Relaxed structures: P21/c La2SiO5(100) on P4/mbm RbAlF4(001)

1 cell of La2SiO5(100) on 2 of RbAlF4(001), with [001] along [110]; the film is strained by +2.4% and −4.3% in the plane and +1.3% along its normal. The learned potential PET-MAD placed the film on the substrate, for up to three pairs of terminations. DFT then relaxed up to 6 Å on each side of the interface, with the rest of the substrate held and the rest of the film rigid, and the same atoms of each slab alone.

The interface (12 Al, 48 F, 24 La, 60 O, 12 Rb and 12 Si atoms), relaxed in r2SCAN+rVV10:
168
Lattice="5.0745 5.0745 0 -5.0745 5.0745 0 0 0 57.6" pbc="T T F"
Rb -0.005 2.533 6.579
Rb -0.005 7.608 6.579
F 2.532 2.54 7.377
F -0.01 5.07 7.377
F 5.064 5.07 7.377
F 2.532 7.615 7.377
F -1.023 1.52 9.141
Al 2.531 2.537 9.146
F 1.009 3.552 9.145
Al -0.007 5.074 9.146
Al 5.068 5.074 9.146
F -3.575 6.105 9.145
F 1.499 6.105 9.145
F -1.023 6.595 9.141
Al 2.531 7.612 9.146
F 1.009 8.627 9.145
F -1.512 4.043 9.155
F 3.562 4.043 9.155
F -0.003 0.003 10.907
F 2.53 2.534 10.908
F -0.003 5.077 10.907
F 2.53 7.608 10.908
Rb 0 2.537 12.294
Rb -2.537 5.074 12.294
Rb 2.537 5.074 12.294
Rb 0 7.612 12.294
F 0 0 13.648
F -2.537 2.537 13.648
F 2.537 2.537 13.648
F 0 5.074 13.648
Al 0 0 15.411
F -1.022 1.515 15.411
Al -2.537 2.537 15.411
Al 2.537 2.537 15.411
F 1.022 3.559 15.411
F -1.515 4.053 15.411
F 3.559 4.053 15.411
Al 0 5.074 15.411
F -3.559 6.096 15.411
F 1.515 6.096 15.411
F -1.022 6.59 15.411
F 1.022 8.634 15.411
F 0 0 17.173
F -2.537 2.537 17.173
F 2.537 2.537 17.173
F 0 5.074 17.173
Rb 0 2.537 18.527
Rb -2.537 5.074 18.527
Rb 2.537 5.074 18.527
Rb 0 7.612 18.527
F 0.112 4.954 19.874
F 2.416 7.725 19.874
F 2.393 2.688 19.968
F -4.924 4.929 19.968
F -0.986 1.517 21.372
F -1.02 6.625 21.373
Al -2.491 2.543 21.617
F -1.484 4.07 21.585
Al 0.006 5.12 21.617
F 1.533 6.128 21.584
Al 0.033 0.042 21.725
F 3.606 4.084 21.748
F -3.528 6.143 21.747
Al -2.495 7.645 21.725
F 1.086 3.635 21.93
F 1.098 8.698 21.929
F -2.261 2.38 23.33
F -0.156 5.352 23.331
F -0.099 0.261 23.506
F -2.277 7.513 23.506
Rb -2.548 4.783 24.178
Rb 2.246 5.063 24.182
La -0.149 1.387 26.422
O -1.764 3.055 26.439
O 0.526 5.841 26.446
La -1.142 7.458 26.425
O 0.679 8.956 26.546
O 1.348 3.209 26.564
O 3.067 4.99 27.098
O -2.614 5.594 27.095
Si -2.881 3.949 27.166
Si 1.422 4.727 27.175
O -0.033 1.331 28.738
O -1.193 7.582 28.74
O -2.827 3.621 28.79
O 1.1 4.789 28.799
La 3.488 4.716 29.592
La -2.892 6.016 29.58
La -0.61 3.256 29.995
La 0.72 7 30.007
O -0.953 5.446 30.831
O 2.916 6.66 30.845
O 1.857 2.985 30.871
O 0.48 9.48 30.887
O -0.189 3.054 32.44
O 0.457 7.429 32.449
Si 1.46 3.13 32.456
Si 0.62 9.07 32.47
O -2.939 4.218 33.038
O 1.778 4.632 33.014
La -0.7 5.43 33.269
La 2.918 6.903 33.275
O 4.669 4.777 33.435
O -2.906 7.124 33.412
O -1.396 3.768 35.117
O 1.175 6.116 35.095
La 2.927 3.992 35.256
La -3.602 5.465 35.262
O -1.006 1.186 35.517
O -1.366 6.676 35.493
Si -0.688 2.688 36.075
O 0.96 2.766 36.092
Si 0.151 6.898 36.06
O 0.315 8.539 36.081
O 0.263 6.487 37.648
O -1.083 2.825 37.664
O 2.936 4.212 37.677
O -3.391 5.461 37.687
La 0.064 8.92 38.546
La 1.328 2.587 38.563
La -1.438 4.904 38.894
La 2.374 6.163 38.877
O -0.29 0.851 39.774
O -3.055 3.291 39.75
O 0.765 4.542 39.763
O -1.636 7.336 39.79
O 2.742 5.985 41.348
Si -0.684 0.986 41.364
O -1.686 5.285 41.357
Si -1.524 6.926 41.378
O -0.366 2.488 41.922
O -0.008 7.149 41.947
La -2.843 3.286 42.177
La 0.775 4.76 42.183
O 2.526 2.634 42.343
O 0.025 10.055 42.32
O -0.969 3.972 44.003
O 1.535 6.699 44.026
La 0.783 1.848 44.164
La -0.671 8.396 44.17
O 1.924 4.117 44.426
O -3.51 4.532 44.401
Si -1.993 4.754 44.969
Si 2.243 5.619 44.984
O 3.891 5.697 45
O -1.829 6.395 44.989
O -1.85 4.345 46.544
O 0.791 2.077 46.574
O 1.846 5.767 46.562
O -0.432 8.382 46.585
La -2.108 6.83 47.444
La 4.319 5.478 47.455
La 0.256 4.044 47.802
La 1.529 7.85 47.816
O -1.346 2.34 48.661
O 2.61 3.969 48.67
O -3.611 5.137 48.681
O -0.184 6.235 48.661
O 0.601 3.764 50.276
Si 2.245 4.009 50.311
Si -3.579 4.767 50.321
O 1.246 8.197 50.28
La -1.236 2.29 50.929
O -2.059 4.829 50.921
O 2.315 5.534 50.9
La -0.234 6.356 50.929
O 0.35 0.579 51
O -1.942 7.942 50.994

The strained slab of P21/c La2SiO5(100) alone (24 La, 60 O and 12 Si atoms), relaxed in r2SCAN+rVV10:
96
Lattice="5.0745 5.0745 0 -5.0745 5.0745 0 0 0 38.4" pbc="T T F"
O -1.727 3.079 6.894
O 0.549 5.881 6.9
La -0.144 1.389 7.005
O 1.381 3.216 7.001
La -1.142 7.465 7.007
O 0.683 8.991 6.982
Si -2.865 3.973 7.583
Si 1.443 4.746 7.593
O 3.094 4.985 7.622
O -2.621 5.623 7.617
O -2.833 3.609 9.224
O 1.084 4.786 9.234
O -0.034 1.326 9.27
O -1.201 7.583 9.271
La 3.444 4.708 10.104
La -2.902 5.976 10.092
La -0.608 3.27 10.468
La 0.731 7.005 10.48
O -0.944 5.446 11.322
O 2.912 6.671 11.335
O 1.85 2.988 11.351
O 0.479 9.476 11.367
O -0.192 3.054 12.921
Si 1.456 3.131 12.937
O 0.454 7.429 12.93
Si 0.616 9.071 12.951
O -2.943 4.219 13.52
O 1.774 4.632 13.495
La -0.703 5.43 13.75
La 2.914 6.904 13.756
O 4.666 4.778 13.916
O -2.91 7.125 13.893
O -1.4 3.769 15.599
O 1.171 6.116 15.577
La 2.923 3.992 15.737
La -3.606 5.466 15.743
O -1.01 1.186 15.999
O -1.37 6.676 15.974
Si 0.147 6.898 16.542
Si -0.692 2.688 16.557
O 0.956 2.767 16.573
O 0.311 8.539 16.563
O -1.087 2.825 18.146
O 0.259 6.488 18.129
O 2.932 4.213 18.158
O -3.394 5.461 18.169
La 1.324 2.587 19.044
La 0.061 8.92 19.027
La -1.441 4.905 19.375
La 2.37 6.164 19.359
O -3.059 3.292 20.231
O 0.762 4.542 20.244
O -0.294 0.851 20.256
O -1.64 7.337 20.271
Si -0.688 0.987 21.845
O -1.69 5.285 21.838
O 2.738 5.985 21.829
Si -1.528 6.927 21.859
O -0.369 2.488 22.403
O -0.012 7.15 22.428
La -2.847 3.286 22.658
La 0.771 4.76 22.664
O 2.522 2.634 22.824
O 0.021 10.056 22.801
O -0.972 3.973 24.485
O 1.531 6.7 24.507
La 0.779 1.849 24.645
La -0.675 8.397 24.651
O 1.921 4.117 24.907
O -3.514 4.533 24.882
Si -1.997 4.755 25.45
Si 2.239 5.619 25.465
O 3.887 5.697 25.481
O -1.833 6.395 25.471
O -1.854 4.346 27.026
O 1.842 5.768 27.043
O 0.787 2.077 27.055
O -0.436 8.382 27.066
La 4.315 5.478 27.936
La -2.112 6.83 27.925
La 0.252 4.044 28.284
La 1.525 7.85 28.298
O -1.35 2.341 29.143
O -0.188 6.236 29.143
O 2.607 3.97 29.151
O -3.615 5.138 29.163
O 0.597 3.765 30.757
Si 2.241 4.01 30.792
Si -3.583 4.767 30.802
O 1.242 8.198 30.761
La -1.24 2.29 31.41
O -2.063 4.83 31.402
O 2.311 5.534 31.381
La -0.238 6.356 31.41
O 0.346 0.579 31.481
O -1.946 7.943 31.475
